Relaxed structures: MoPt4

Films of MoPt4 with (100) faces were cut to different thicknesses. Each has the bulk's composition, and bare surfaces. Indices refer to the conventional cell of the ordered crystal (I4/m). On the cubic axes of the simpler crystal in which Mo and Pt aren't told apart, (100) is of the type {310}. The in-plane lattice was held at the bulk's, and all atoms relaxed.

The (100) surface of MoPt4 (I4/m), 6.2 Å film, relaxed in r2SCAN:
10
Lattice="3.9045 0 0 0 6.2367 0 0 0 18.6386" pbc="T T F"
Pt 1.952 0.615 6.698
Pt 0 4.92 7.177
Mo 1.952 3.108 7.8
Pt 0 1.327 8.34
Pt 1.952 5.6 9.125
Pt 0 3.751 9.513
Pt 1.952 1.787 10.298
Mo 0 0.006 10.839
Pt 1.952 4.431 11.461
Pt 0 2.5 11.94

The (100) surface of MoPt4 (I4/m), 6.2 Å film, relaxed in PBEsol:
10
Lattice="3.8851 0 0 0 6.2016 0 0 0 18.6386" pbc="T T F"
Pt 1.943 0.615 6.71
Pt 0 4.912 7.198
Mo 1.943 3.096 7.803
Pt 0 1.314 8.35
Pt 1.943 5.57 9.12
Pt 0 3.729 9.519
Pt 1.943 1.783 10.289
Mo 0 0.001 10.835
Pt 1.943 4.387 11.441
Pt 0 2.482 11.929

The (100) surface of MoPt4 (I4/m), 9.3 Å film, relaxed in r2SCAN:
15
Lattice="3.9045 0 0 0 6.2367 0 0 0 21.7387" pbc="T T F"
Pt 1.952 0.594 6.657
Pt 0 4.883 7.187
Mo 1.952 3.109 7.83
Pt 0 1.295 8.288
Pt 1.952 5.572 9.097
Pt 0 3.729 9.581
Pt 1.952 1.823 10.187
Mo 0 6.234 10.869
Pt 1.952 4.409 11.552
Pt 0 2.503 12.158
Pt 1.952 0.659 12.642
Pt 0 4.937 13.45
Mo 1.952 3.122 13.908
Pt 0 1.348 14.552
Pt 1.952 5.637 15.082

The (100) surface of MoPt4 (I4/m), 9.3 Å film, relaxed in PBEsol:
15
Lattice="3.8851 0 0 0 6.2016 0 0 0 21.7387" pbc="T T F"
Pt 1.943 0.593 6.684
Pt 0 4.875 7.211
Mo 1.943 3.095 7.838
Pt 0 1.286 8.312
Pt 1.943 5.544 9.101
Pt 0 3.711 9.587
Pt 1.943 1.818 10.197
Mo 0 6.199 10.869
Pt 1.943 4.378 11.542
Pt 0 2.485 12.152
Pt 1.943 0.653 12.637
Pt 0 4.91 13.427
Mo 1.943 3.102 13.9
Pt 0 1.321 14.528
Pt 1.943 5.603 15.055

The (100) surface of MoPt4 (I4/m), 12.4 Å film, relaxed in r2SCAN:
20
Lattice="3.9045 0 0 0 6.2367 0 0 0 24.8388" pbc="T T F"
Pt 1.952 0.577 6.636
Pt 0 4.883 7.181
Mo 1.952 3.105 7.826
Pt 0 1.3 8.248
Pt 1.952 5.571 9.082
Pt 0 3.71 9.565
Pt 1.952 1.801 10.18
Mo 0 6.223 10.901
Pt 1.952 4.374 11.516
Pt 0 2.459 12.145
Pt 1.952 0.653 12.694
Pt 0 4.975 13.323
Mo 1.952 3.126 13.938
Pt 0 1.311 14.658
Pt 1.952 5.639 15.273
Pt 0 3.778 15.757
Pt 1.952 1.812 16.591
Mo 0 0.007 17.013
Pt 1.952 4.466 17.658
Pt 0 2.535 18.203

The (100) surface of MoPt4 (I4/m), 12.4 Å film, relaxed in PBEsol:
20
Lattice="3.8851 0 0 0 6.2016 0 0 0 24.8388" pbc="T T F"
Pt 1.943 0.577 6.673
Pt 0 4.872 7.214
Mo 1.943 3.09 7.843
Pt 0 1.288 8.286
Pt 1.943 5.541 9.096
Pt 0 3.692 9.583
Pt 1.943 1.797 10.197
Mo 0 6.191 10.903
Pt 1.943 4.347 11.518
Pt 0 2.447 12.144
Pt 1.943 0.647 12.695
Pt 0 4.949 13.321
Mo 1.943 3.105 13.936
Pt 0 1.297 14.641
Pt 1.943 5.604 15.256
Pt 0 3.755 15.743
Pt 1.943 1.806 16.553
Mo 0 0.004 16.996
Pt 1.943 4.424 17.625
Pt 0 2.518 18.166

The (100) surface of MoPt4 (I4/m), 15.5 Å film, relaxed in r2SCAN:
25
Lattice="3.9045 0 0 0 6.2367 0 0 0 27.9389" pbc="T T F"
Pt 1.952 0.576 6.629
Pt 0 4.875 7.166
Mo 1.952 3.102 7.816
Pt 0 1.294 8.242
Pt 1.952 5.572 9.061
Pt 0 3.709 9.552
Pt 1.952 1.803 10.174
Mo 0 6.217 10.904
Pt 1.952 4.37 11.485
Pt 0 2.454 12.133
Pt 1.952 0.634 12.678
Pt 0 4.949 13.312
Mo 1.952 3.115 13.969
Pt 0 1.28 14.627
Pt 1.952 5.595 15.261
Pt 0 3.775 15.806
Pt 1.952 1.859 16.454
Mo 0 0.012 17.035
Pt 1.952 4.426 17.765
Pt 0 2.52 18.387
Pt 1.952 0.657 18.878
Pt 0 4.935 19.697
Mo 1.952 3.127 20.123
Pt 0 1.354 20.773
Pt 1.952 5.653 21.31

The (100) surface of MoPt4 (I4/m), 15.5 Å film, relaxed in PBEsol:
25
Lattice="3.8851 0 0 0 6.2016 0 0 0 27.9389" pbc="T T F"
Pt 1.943 0.575 6.674
Pt 0 4.864 7.209
Mo 1.943 3.086 7.842
Pt 0 1.283 8.288
Pt 1.943 5.541 9.086
Pt 0 3.69 9.579
Pt 1.943 1.797 10.201
Mo 0 6.186 10.912
Pt 1.943 4.342 11.499
Pt 0 2.442 12.142
Pt 1.943 0.629 12.691
Pt 0 4.925 13.317
Mo 1.943 3.097 13.969
Pt 0 1.269 14.622
Pt 1.943 5.565 15.248
Pt 0 3.752 15.797
Pt 1.943 1.852 16.44
Mo 0 0.008 17.027
Pt 1.943 4.397 17.738
Pt 0 2.504 18.36
Pt 1.943 0.653 18.853
Pt 0 4.911 19.651
Mo 1.943 3.108 20.097
Pt 0 1.33 20.73
Pt 1.943 5.619 21.265
